Relaxed point defects in Rh2WO6 (P42/mnm)

Each is one defect in a periodic cell, named by the atoms that it adds and removes. Nearby atoms may have rearranged, and its site needn't be the most stable one. Unless it was free, the lattice is the bulk crystal's, which may come from another functional.

One interstitial Li atom (LiO48Rh16W8), relaxed in r2SCAN with the lattice free:
73
Lattice="9.2614 0 0 0 9.2614 0 -4.6307 -4.6307 9.1183" pbc="T T T"
W 4.647 -0.006 0.039
O 1.413 1.382 0.028
O 6.021 1.39 0.044
O 3.276 3.255 0.044
O 7.885 3.262 0.028
W 4.65 4.65 0.039
O 1.406 6.016 0.036
O 6.034 6.036 0.038
O 3.263 7.87 0.038
O 7.891 7.89 0.036
W 0.033 -0.017 0.067
W 0.003 4.661 0.067
O 8.37 0.922 1.447
O 0.927 3.722 1.447
O 3.737 0.908 1.455
O 5.56 3.736 1.455
O 3.745 5.544 1.463
O 8.357 5.559 1.457
O 0.94 8.347 1.457
O 5.552 8.362 1.463
Rh 2.337 2.323 1.561
Rh 6.96 2.322 1.561
Rh 2.344 6.943 1.567
Rh 6.953 6.963 1.567
Rh 0.028 0.018 3.048
Rh 0.008 4.627 3.048
Rh 4.648 0.011 3.054
Rh 4.649 4.634 3.054
O -1.376 -1.386 3.158
O 3.249 -1.399 3.168
O 1.427 1.419 3.152
O 6.063 1.411 3.16
O -1.391 3.226 3.152
O 3.235 3.234 3.16
O 1.412 6.031 3.158
O 6.049 6.044 3.168
W -2.274 -2.294 4.548
W 2.309 6.938 4.548
O 0.955 -0.92 4.579
O 5.589 -0.914 4.587
O -0.899 0.937 4.577
O 3.716 0.95 4.571
W -2.285 2.321 4.576
W 2.321 2.324 4.576
O 0.935 3.708 4.577
O 5.581 3.695 4.571
O -0.92 5.565 4.579
O 3.709 5.558 4.587
O -1.389 -1.421 6.015
O 3.231 -1.415 6.025
O 1.432 1.423 6.016
O 6.072 1.435 6.012
O -1.396 3.221 6.016
O 3.226 3.21 6.012
O 1.425 6.065 6.015
O 6.066 6.06 6.025
Rh 0.018 0.007 6.113
Rh 4.651 0.059 6.1
Rh 0.018 4.637 6.113
Rh 4.647 4.585 6.1
Li 4.649 -2.308 6.867
Rh -2.245 -2.31 7.633
Rh 2.281 -2.307 7.633
Rh -2.297 2.322 7.62
Rh 2.333 2.323 7.62
O -0.87 -3.731 7.721
O 3.756 -3.726 7.708
O -3.72 -0.891 7.708
O 0.906 -0.885 7.721
O -0.881 0.909 7.718
O 3.761 0.916 7.719
O -3.725 3.729 7.719
O 0.917 3.736 7.718
